Relaxed structures from a DFT study of S at the Σ3 (112)[1-10] symmetric tilt grain boundary in fcc Cu

They can include metastable forms and reference structures, such as a clean host or a free molecule. Learned potentials proposed many of the starting structures, and made any amorphous part.

A periodic cell (Cu231S), relaxed in r2SCAN with the first 20 atoms held:
232
Lattice="5.0567 6.1932 0 -5.0567 6.1932 0 0 0 42.5377" pbc="T T T"
Cu 0 0.061 0.922
Cu -1.264 4.151 0.874
Cu 1.264 4.15 0.874
Cu -2.528 6.254 0.922
Cu 0 6.254 0.922
Cu 2.528 6.254 0.922
Cu -1.264 10.344 0.874
Cu 1.264 10.344 0.874
Cu -2.529 3.63 40.982
Cu 0 3.63 40.982
Cu 2.529 3.63 40.982
Cu 0 9.823 40.982
Cu -3.793 5.758 41.424
Cu -1.264 5.758 41.424
Cu 1.264 5.758 41.424
Cu 3.793 5.758 41.424
Cu -1.264 1.926 42.401
Cu 1.264 1.926 42.401
Cu -1.264 8.119 42.401
Cu 1.264 8.119 42.401
Cu 0.001 2.33 2.025
Cu -2.527 8.524 2.024
Cu 0.001 8.523 2.025
Cu 2.53 8.523 2.025
Cu -3.791 6.583 2.959
Cu -1.263 6.583 2.96
Cu 1.266 6.583 2.959
Cu 3.794 6.583 2.959
Cu -2.525 4.498 3.236
Cu 0.003 4.498 3.237
Cu 2.532 4.498 3.235
Cu 0.003 10.691 3.233
Cu -1.261 2.539 4.211
Cu 1.268 2.539 4.21
Cu -1.261 8.732 4.21
Cu 1.266 8.732 4.21
Cu 0.002 0.492 5.032
Cu -2.527 6.685 5.033
Cu 0.003 6.684 5.033
Cu 2.53 6.685 5.032
Cu -1.263 4.621 5.554
Cu 1.266 4.62 5.555
Cu -1.263 10.814 5.554
Cu 1.265 10.814 5.555
Cu 0.001 2.589 6.397
Cu -2.527 8.782 6.398
Cu 0.001 8.781 6.398
Cu 2.529 8.782 6.397
Cu -3.794 6.712 7.159
Cu -1.264 6.712 7.158
Cu 1.265 6.712 7.159
Cu 3.792 6.712 7.159
Cu -2.53 4.653 7.802
Cu -0.002 4.653 7.802
Cu 2.527 4.652 7.802
Cu -0.001 10.845 7.802
Cu -1.266 2.601 8.583
Cu 1.262 2.6 8.584
Cu -1.266 8.794 8.586
Cu 1.263 8.793 8.584
Cu -0.004 0.534 9.322
Cu -2.531 6.728 9.32
Cu -0.004 6.728 9.32
Cu 2.526 6.728 9.323
Cu -3.796 4.667 10.014
Cu -1.269 4.668 10.016
Cu 1.26 4.667 10.013
Cu 3.788 4.667 10.015
Cu -0.005 2.61 10.773
Cu -2.533 8.803 10.773
Cu -0.004 8.803 10.773
Cu 2.524 8.803 10.773
Cu -3.795 6.74 11.497
Cu -1.27 6.739 11.5
Cu 1.256 6.739 11.498
Cu 3.787 6.74 11.501
Cu -2.537 4.679 12.213
Cu -0.004 4.679 12.213
Cu 2.522 4.679 12.211
Cu -0.007 10.872 12.211
Cu -1.271 2.623 12.967
Cu 1.26 2.619 12.967
Cu -1.27 8.813 12.966
Cu 1.255 8.812 12.967
Cu -0.006 0.562 13.675
Cu -2.536 6.755 13.686
Cu -0.008 6.754 13.685
Cu 2.52 6.755 13.676
Cu -3.803 4.69 14.398
Cu -1.272 4.697 14.399
Cu 1.259 4.69 14.397
Cu 3.784 4.69 14.402
Cu -0.008 2.633 15.163
Cu -2.538 8.82 15.175
Cu -0.007 8.82 15.177
Cu 2.52 8.826 15.163
Cu 3.783 6.776 15.848
Cu -3.806 6.759 15.863
Cu -1.274 6.773 15.87
Cu 1.259 6.759 15.863
Cu -2.532 4.691 16.573
Cu -0.016 4.692 16.573
Cu 2.5 4.69 16.567
Cu 0.008 10.883 16.569
Cu -1.274 2.621 17.396
Cu 1.233 2.616 17.392
Cu -1.275 8.813 17.409
Cu 1.275 8.809 17.391
Cu 0.005 0.591 18.037
Cu -2.538 6.771 18.039
Cu -0.009 6.772 18.039
Cu 2.506 6.785 18.036
Cu -3.76 4.68 18.749
Cu -1.271 4.681 18.74
Cu 1.216 4.681 18.748
S 3.78 4.657 18.735
Cu -0.012 2.652 19.713
Cu -2.567 8.819 19.745
Cu 0.018 8.82 19.745
Cu 2.522 8.845 19.712
Cu -3.786 6.723 20.179
Cu -1.273 6.713 20.165
Cu 1.238 6.724 20.179
Cu 3.783 6.745 20.165
Cu -1.277 4.367 21.139
Cu -1.276 10.561 21.104
Cu 1.222 4.362 21.153
Cu 1.281 10.554 21.154
Cu -1.278 2.131 22.127
Cu 1.251 2.134 22.139
Cu -1.278 8.333 22.115
Cu 1.25 8.327 22.14
Cu -0.011 0.028 22.21
Cu -2.534 6.226 22.224
Cu -0.017 6.226 22.223
Cu 2.516 6.221 22.21
Cu -2.535 3.939 23.308
Cu -0.021 3.94 23.307
Cu 2.52 3.947 23.281
Cu -0.019 10.14 23.282
Cu -3.807 5.872 24.248
Cu 1.251 5.872 24.248
Cu 3.779 5.878 24.247
Cu -1.278 5.872 24.256
Cu -0.015 1.768 24.493
Cu -2.543 7.963 24.492
Cu -0.017 7.963 24.492
Cu 2.512 7.96 24.495
Cu -1.28 3.719 25.495
Cu 1.252 3.72 25.479
Cu -1.28 9.915 25.477
Cu 1.245 9.914 25.48
Cu -2.544 5.768 26.319
Cu -0.013 5.767 26.319
Cu 2.514 5.766 26.315
Cu -0.015 11.96 26.315
Cu -1.279 1.641 26.828
Cu 1.248 1.642 26.824
Cu -1.279 7.835 26.823
Cu 1.251 7.835 26.823
Cu -2.546 3.675 27.675
Cu -0.011 3.674 27.674
Cu 2.515 3.673 27.672
Cu -0.015 9.867 27.672
Cu -3.806 5.748 28.44
Cu -1.277 5.748 28.44
Cu 1.252 5.747 28.439
Cu 3.78 5.747 28.438
Cu -0.011 1.616 29.078
Cu -2.54 7.809 29.076
Cu -0.01 7.809 29.076
Cu 2.517 7.809 29.078
Cu -1.275 3.67 29.858
Cu 1.254 3.671 29.862
Cu -1.275 9.864 29.86
Cu 1.252 9.863 29.862
Cu -2.538 5.739 30.601
Cu -0.01 5.739 30.6
Cu 2.519 5.74 30.6
Cu -0.01 11.933 30.6
Cu -1.273 1.609 31.291
Cu 1.256 1.609 31.291
Cu -1.272 7.802 31.29
Cu 1.256 7.802 31.292
Cu -2.537 3.67 32.048
Cu -0.009 3.67 32.049
Cu 2.52 3.67 32.05
Cu -0.009 9.864 32.05
Cu -3.8 5.735 32.779
Cu -1.272 5.734 32.78
Cu 1.257 5.735 32.779
Cu 3.786 5.735 32.779
Cu -0.006 1.606 33.487
Cu -2.534 7.8 33.487
Cu -0.006 7.8 33.487
Cu 2.522 7.8 33.487
Cu -1.27 3.669 34.244
Cu 1.258 3.669 34.243
Cu -1.27 9.862 34.245
Cu 1.259 9.862 34.244
Cu -2.533 5.732 34.962
Cu -0.005 5.732 34.962
Cu 2.524 5.732 34.961
Cu -0.005 11.925 34.962
Cu -1.268 1.606 35.674
Cu 1.26 1.606 35.674
Cu -1.268 7.799 35.675
Cu 1.261 7.799 35.674
Cu 2.524 3.668 36.45
Cu -0.003 9.861 36.45
Cu -2.532 3.668 36.45
Cu -0.003 3.668 36.45
Cu -3.795 5.727 37.142
Cu -1.267 5.727 37.141
Cu 1.262 5.727 37.141
Cu 3.79 5.727 37.141
Cu -0.001 1.605 37.85
Cu -2.53 7.798 37.85
Cu -0.001 7.799 37.85
Cu 2.527 7.799 37.85
Cu -1.265 3.666 38.678
Cu 1.263 3.666 38.677
Cu -1.266 9.859 38.676
Cu 1.263 9.86 38.678
Cu -2.529 5.718 39.305
Cu 0 5.719 39.305
Cu 2.528 5.718 39.305
Cu -0.001 11.912 39.305
Cu -1.263 1.605 40.011
Cu 1.265 1.605 40.012
Cu -1.264 7.799 40.011
Cu 1.265 7.799 40.012

A periodic cell (Cu231S), relaxed in r2SCAN with the first 20 atoms held:
232
Lattice="5.0567 6.1932 0 -5.0567 6.1932 0 0 0 42.5377" pbc="T T T"
Cu 0 0.061 0.922
Cu -1.264 4.151 0.874
Cu 1.264 4.15 0.874
Cu -2.528 6.254 0.922
Cu 0 6.254 0.922
Cu 2.528 6.254 0.922
Cu -1.264 10.344 0.874
Cu 1.264 10.344 0.874
Cu -2.529 3.63 40.982
Cu 0 3.63 40.982
Cu 2.529 3.63 40.982
Cu 0 9.823 40.982
Cu -3.793 5.758 41.424
Cu -1.264 5.758 41.424
Cu 1.264 5.758 41.424
Cu 3.793 5.758 41.424
Cu -1.264 1.926 42.401
Cu 1.264 1.926 42.401
Cu -1.264 8.119 42.401
Cu 1.264 8.119 42.401
Cu 0.001 2.327 2.022
Cu -2.527 8.521 2.022
Cu 0.002 8.521 2.022
Cu 2.53 8.52 2.022
Cu -3.79 6.578 2.954
Cu -1.262 6.578 2.955
Cu 1.266 6.578 2.955
Cu 3.794 6.577 2.954
Cu -2.525 4.492 3.232
Cu 0.003 4.492 3.232
Cu 2.531 4.492 3.232
Cu 0.003 10.686 3.232
Cu -1.262 2.53 4.204
Cu 1.267 2.53 4.204
Cu -1.262 8.723 4.203
Cu 1.267 8.723 4.204
Cu 0.001 0.48 5.024
Cu -2.527 6.673 5.025
Cu 0.002 6.673 5.025
Cu 2.53 6.673 5.024
Cu -1.263 4.608 5.546
Cu 1.265 4.608 5.548
Cu -1.263 10.802 5.546
Cu 1.265 10.802 5.548
Cu 0.001 2.573 6.388
Cu -2.527 8.767 6.388
Cu 0 8.767 6.388
Cu 2.529 8.766 6.388
Cu -3.794 6.695 7.148
Cu -1.265 6.695 7.148
Cu 1.264 6.695 7.148
Cu 3.792 6.695 7.148
Cu -2.53 4.634 7.79
Cu -0.003 4.634 7.79
Cu 2.527 4.634 7.79
Cu -0.003 10.827 7.789
Cu -1.266 2.58 8.57
Cu 1.263 2.58 8.569
Cu -1.266 8.773 8.572
Cu 1.262 8.773 8.57
Cu -0.004 0.512 9.308
Cu -2.532 6.705 9.307
Cu -0.003 6.705 9.307
Cu 2.526 6.705 9.308
Cu -1.269 4.644 10
Cu 1.26 4.644 9.997
Cu 3.788 4.644 9.999
Cu 1.26 10.837 9.997
Cu -0.003 2.584 10.753
Cu -2.533 8.778 10.756
Cu -0.004 8.777 10.756
Cu 2.523 8.777 10.753
Cu -3.797 6.713 11.482
Cu -1.27 6.714 11.482
Cu 1.259 6.713 11.482
Cu 3.787 6.713 11.484
Cu -2.536 4.65 12.191
Cu 2.522 4.65 12.19
Cu -0.005 4.65 12.191
Cu -0.006 10.843 12.19
Cu -1.271 2.588 12.938
Cu 1.257 2.588 12.946
Cu -1.271 8.782 12.946
Cu 1.258 8.781 12.946
Cu -0.007 0.525 13.662
Cu -2.536 6.719 13.661
Cu -0.007 6.719 13.661
Cu 2.52 6.719 13.662
Cu -1.273 4.654 14.371
Cu 1.257 4.653 14.376
Cu 3.784 4.656 14.374
Cu 1.255 10.846 14.376
Cu -0.014 2.593 15.14
Cu -2.538 8.785 15.144
Cu -0.008 8.786 15.144
Cu 2.525 8.786 15.141
Cu -3.804 6.724 15.838
Cu -1.274 6.725 15.838
Cu 1.256 6.724 15.839
Cu 3.783 6.73 15.839
Cu -2.535 4.657 16.549
Cu -0.014 4.658 16.549
Cu 2.522 4.658 16.555
Cu -0.014 10.851 16.555
Cu 1.238 2.594 17.342
Cu 1.269 8.787 17.343
Cu -1.275 2.599 17.38
Cu -1.275 8.788 17.354
Cu -0.018 0.541 18.008
Cu -2.545 6.737 18
Cu -0.008 6.737 18
Cu 2.523 6.734 18.008
Cu 3.78 4.649 18.738
Cu -3.798 4.654 18.701
Cu -1.277 4.653 18.725
Cu 1.245 4.654 18.701
Cu -2.569 8.829 19.578
Cu 0.014 8.829 19.578
Cu -0.02 2.615 19.684
Cu 2.522 8.808 19.684
Cu -3.805 6.691 20.121
Cu -1.277 6.713 20.108
Cu 1.251 6.691 20.122
Cu 3.78 6.661 20.143
Cu -1.277 4.319 21.116
Cu 1.237 4.329 21.089
Cu -1.277 10.391 21.131
Cu 1.266 10.522 21.09
Cu 1.2 2.096 22.08
Cu 1.302 8.289 22.08
Cu -1.278 2.071 22.156
Cu 2.517 6.141 22.163
Cu -2.542 6.188 22.161
Cu -0.013 6.187 22.16
Cu -0.014 12.335 22.163
S -1.278 8.218 22.644
Cu -2.539 3.925 23.285
Cu -0.018 3.926 23.284
Cu 2.481 3.916 23.322
Cu 0.019 10.108 23.322
Cu -1.278 5.833 24.247
Cu -3.813 5.871 24.217
Cu 1.256 5.871 24.217
Cu 3.779 5.881 24.214
Cu -0.014 1.781 24.534
Cu 2.514 7.974 24.536
Cu -2.563 7.945 24.692
Cu 0.007 7.945 24.694
Cu -1.278 3.749 25.508
Cu 1.238 3.767 25.515
Cu -1.278 9.98 25.545
Cu 1.263 9.961 25.516
Cu -2.542 5.836 26.319
Cu -0.012 5.836 26.319
Cu 2.514 5.838 26.306
Cu -0.012 12.031 26.306
Cu -1.276 1.698 26.871
Cu 1.243 1.703 26.89
Cu -1.276 7.898 26.928
Cu 1.262 7.896 26.892
Cu -2.533 3.745 27.701
Cu -0.017 3.745 27.701
Cu 2.509 3.747 27.705
Cu -0.003 9.941 27.705
Cu 3.782 5.811 28.444
Cu -3.803 5.81 28.452
Cu -1.274 5.812 28.461
Cu 1.254 5.81 28.453
Cu -0.011 1.678 29.11
Cu -2.543 7.871 29.124
Cu -0.004 7.871 29.125
Cu 2.521 7.871 29.111
Cu -1.273 3.732 29.89
Cu 1.252 3.731 29.887
Cu -1.274 9.925 29.881
Cu 1.258 9.925 29.887
Cu -2.538 5.796 30.622
Cu -0.006 5.795 30.622
Cu 2.522 5.796 30.616
Cu -0.01 11.989 30.616
Cu -1.271 1.663 31.317
Cu 1.254 1.661 31.322
Cu -1.271 7.855 31.319
Cu 1.26 7.855 31.322
Cu -2.536 3.72 32.073
Cu -0.007 3.72 32.073
Cu 2.522 3.72 32.068
Cu -0.008 9.914 32.068
Cu -3.8 5.78 32.797
Cu -1.271 5.78 32.797
Cu 1.26 5.78 32.797
Cu 3.786 5.78 32.796
Cu -0.007 1.648 33.508
Cu -2.534 7.842 33.507
Cu -0.005 7.842 33.507
Cu 2.525 7.841 33.508
Cu -1.269 3.707 34.262
Cu 1.26 3.706 34.261
Cu -1.269 9.9 34.26
Cu 1.258 9.9 34.26
Cu -2.532 5.766 34.975
Cu -0.004 5.766 34.975
Cu 2.525 5.766 34.976
Cu -0.004 11.959 34.976
Cu -1.267 1.635 35.689
Cu 1.261 1.635 35.687
Cu -1.267 7.829 35.688
Cu 1.261 7.829 35.687
Cu -2.532 3.694 36.462
Cu -0.003 3.694 36.462
Cu 2.526 3.694 36.462
Cu -0.003 9.887 36.462
Cu 1.262 5.749 37.15
Cu -3.794 5.749 37.15
Cu -1.266 5.749 37.15
Cu 3.791 5.748 37.151
Cu -0.001 1.623 37.858
Cu -2.53 7.817 37.858
Cu -0.001 7.817 37.858
Cu 2.527 7.816 37.858
Cu -1.265 3.679 38.684
Cu 1.264 3.679 38.685
Cu -1.265 9.872 38.684
Cu 1.263 9.872 38.685
Cu -2.528 5.729 39.309
Cu 0 5.729 39.309
Cu 2.528 5.729 39.308
Cu 0 11.922 39.308
Cu -1.263 1.611 40.015
Cu 1.265 1.61 40.015
Cu -1.263 7.803 40.014
Cu 1.266 7.804 40.015

A periodic cell (Cu231S), relaxed in r2SCAN with the first 20 atoms held:
232
Lattice="5.0567 6.1932 0 -5.0567 6.1932 0 0 0 42.5377" pbc="T T T"
Cu 0 0.061 0.922
Cu -1.264 4.151 0.874
Cu 1.264 4.15 0.874
Cu -2.528 6.254 0.922
Cu 0 6.254 0.922
Cu 2.528 6.254 0.922
Cu -1.264 10.344 0.874
Cu 1.264 10.344 0.874
Cu -2.529 3.63 40.982
Cu 0 3.63 40.982
Cu 2.529 3.63 40.982
Cu 0 9.823 40.982
Cu -3.793 5.758 41.424
Cu -1.264 5.758 41.424
Cu 1.264 5.758 41.424
Cu 3.793 5.758 41.424
Cu -1.264 1.926 42.401
Cu 1.264 1.926 42.401
Cu -1.264 8.119 42.401
Cu 1.264 8.119 42.401
Cu 0.002 2.328 2.024
Cu -2.527 8.521 2.024
Cu 0.002 8.521 2.025
Cu 2.53 8.521 2.024
Cu -3.791 6.578 2.957
Cu -1.262 6.578 2.956
Cu 1.266 6.577 2.957
Cu 3.794 6.578 2.957
Cu -2.525 4.493 3.239
Cu 0.003 4.492 3.239
Cu 2.532 4.493 3.239
Cu 0.004 10.686 3.238
Cu -1.262 2.53 4.209
Cu 1.267 2.53 4.209
Cu -1.261 8.723 4.209
Cu 1.267 8.723 4.21
Cu 0.002 0.479 5.03
Cu -2.527 6.672 5.029
Cu 0.002 6.672 5.029
Cu 2.53 6.672 5.03
Cu -1.263 4.608 5.557
Cu 1.266 4.608 5.556
Cu -1.263 10.801 5.555
Cu 1.266 10.8 5.556
Cu 0.001 2.573 6.396
Cu -2.527 8.766 6.396
Cu 0 8.765 6.396
Cu 2.529 8.766 6.396
Cu -3.793 6.694 7.156
Cu -1.264 6.695 7.156
Cu 1.264 6.695 7.156
Cu 3.793 6.695 7.157
Cu -2.53 4.634 7.801
Cu -0.002 4.634 7.801
Cu 2.527 4.634 7.8
Cu -0.002 10.827 7.8
Cu -1.266 2.581 8.582
Cu 1.263 2.58 8.581
Cu -1.266 8.773 8.582
Cu 1.262 8.773 8.581
Cu -0.002 0.513 9.319
Cu -2.531 6.706 9.318
Cu -0.002 6.706 9.318
Cu 2.525 6.707 9.319
Cu -1.268 4.646 10.011
Cu 1.261 4.646 10.011
Cu 3.789 4.645 10.01
Cu 1.26 10.839 10.011
Cu -0.004 2.586 10.768
Cu -2.533 8.779 10.768
Cu -0.003 8.779 10.769
Cu 2.525 8.779 10.769
Cu -3.796 6.717 11.498
Cu -1.269 6.716 11.496
Cu 1.259 6.716 11.498
Cu 3.788 6.716 11.496
Cu -2.534 4.653 12.204
Cu -0.006 4.653 12.204
Cu 2.523 4.653 12.204
Cu -0.006 10.845 12.204
Cu -1.27 2.591 12.962
Cu 1.258 2.592 12.963
Cu -1.271 8.785 12.96
Cu 1.259 8.785 12.963
Cu -0.006 0.529 13.678
Cu -2.534 6.723 13.68
Cu -0.008 6.724 13.68
Cu 2.521 6.723 13.679
Cu -3.8 4.659 14.389
Cu -1.272 4.659 14.389
Cu 1.256 4.659 14.389
Cu 3.785 4.658 14.39
Cu -0.009 2.597 15.166
Cu -2.535 8.79 15.163
Cu -0.009 8.791 15.163
Cu 2.521 8.791 15.167
Cu -3.8 6.735 15.858
Cu -1.273 6.733 15.865
Cu 1.254 6.735 15.858
Cu 3.784 6.733 15.857
Cu -2.539 4.665 16.562
Cu -0.009 4.664 16.562
Cu 2.517 4.664 16.562
Cu -0.008 10.857 16.562
Cu -1.274 2.605 17.392
Cu 1.255 2.606 17.389
Cu -1.274 8.794 17.387
Cu 1.254 8.799 17.388
Cu -0.01 0.553 18.022
Cu -2.544 6.748 18.031
Cu -0.005 6.749 18.03
Cu 2.519 6.746 18.022
Cu -3.803 4.67 18.727
Cu -1.276 4.677 18.716
Cu 1.252 4.67 18.728
Cu 3.782 4.664 18.714
Cu -0.011 2.648 19.683
Cu -2.543 8.836 19.684
Cu -0.008 8.837 19.685
Cu 2.517 8.842 19.684
Cu -1.275 6.718 20.146
Cu 3.782 6.69 20.142
Cu -3.811 6.705 20.156
Cu 1.262 6.705 20.156
Cu 1.26 4.347 21.12
Cu -1.275 4.378 21.093
Cu -1.275 10.531 21.1
Cu 1.247 10.542 21.12
Cu -1.276 2.155 22.008
Cu 1.255 2.113 22.104
Cu -1.277 8.307 22.111
Cu 1.248 8.307 22.1
Cu -2.538 6.2 22.191
Cu -0.013 6.201 22.19
Cu 2.518 6.21 22.207
Cu 5.042 6.21 22.209
Cu -2.531 3.907 23.275
Cu -0.022 3.909 23.276
Cu 2.502 3.906 23.274
Cu 0.003 10.098 23.274
Cu -3.752 5.849 24.233
Cu 1.198 5.849 24.232
Cu -1.276 5.86 24.228
S 3.777 5.898 24.265
Cu -0.006 1.754 24.494
Cu 2.509 7.948 24.497
Cu -2.538 7.956 24.505
Cu -0.016 7.957 24.504
Cu -1.278 3.713 25.485
Cu 1.226 3.701 25.486
Cu -1.278 9.904 25.485
Cu 1.275 9.894 25.486
Cu -2.536 5.784 26.313
Cu -0.019 5.784 26.312
Cu 2.506 5.783 26.313
Cu -0.004 11.976 26.313
Cu 1.248 1.653 26.847
Cu 1.254 7.846 26.846
Cu -1.277 7.857 26.842
Cu -1.277 1.684 26.893
Cu -2.541 3.705 27.686
Cu -0.012 3.705 27.686
Cu 2.515 3.698 27.673
Cu -0.011 9.891 27.673
Cu -3.809 5.774 28.438
Cu -1.276 5.778 28.44
Cu 1.257 5.774 28.437
Cu 3.781 5.775 28.441
Cu -0.007 1.643 29.099
Cu -2.537 7.835 29.089
Cu -0.012 7.835 29.089
Cu 2.514 7.836 29.099
Cu -1.274 3.699 29.871
Cu 1.257 3.695 29.865
Cu -1.274 9.889 29.866
Cu 1.252 9.888 29.866
Cu -2.54 5.762 30.602
Cu -0.006 5.762 30.601
Cu 2.52 5.761 30.606
Cu -0.009 11.955 30.606
Cu -1.272 1.631 31.298
Cu 1.258 1.631 31.302
Cu -1.272 7.822 31.299
Cu 1.254 7.823 31.302
Cu -2.537 3.69 32.057
Cu -0.006 3.691 32.056
Cu 2.52 3.691 32.055
Cu -0.008 9.884 32.055
Cu -3.799 5.754 32.786
Cu -1.271 5.754 32.781
Cu 1.257 5.753 32.785
Cu 3.786 5.754 32.784
Cu -0.007 1.625 33.493
Cu -2.534 7.818 33.495
Cu -0.006 7.817 33.494
Cu 2.523 7.817 33.492
Cu -1.27 3.686 34.249
Cu -1.27 9.879 34.248
Cu 1.259 3.686 34.251
Cu 1.259 9.878 34.251
Cu -2.532 5.747 34.966
Cu -0.006 5.747 34.965
Cu 2.524 5.747 34.966
Cu -0.005 11.94 34.966
Cu -1.268 1.619 35.678
Cu 1.26 1.619 35.678
Cu -1.268 7.812 35.679
Cu 1.261 7.812 35.678
Cu -2.532 3.679 36.454
Cu -0.003 3.679 36.454
Cu 2.526 3.68 36.454
Cu -0.004 9.873 36.455
Cu -3.794 5.737 37.143
Cu -1.266 5.736 37.145
Cu 1.262 5.736 37.143
Cu 3.79 5.737 37.145
Cu -0.001 1.614 37.852
Cu -2.53 7.807 37.852
Cu -0.001 7.807 37.852
Cu 2.527 7.807 37.852
Cu -1.265 3.672 38.68
Cu 1.264 3.672 38.679
Cu -1.265 9.866 38.681
Cu 1.263 9.866 38.68
Cu -2.529 5.723 39.306
Cu 0 5.723 39.306
Cu 2.527 5.723 39.306
Cu 0 11.917 39.306
Cu -1.264 1.608 40.013
Cu 1.265 1.608 40.012
Cu -1.264 7.801 40.012
Cu 1.265 7.802 40.012
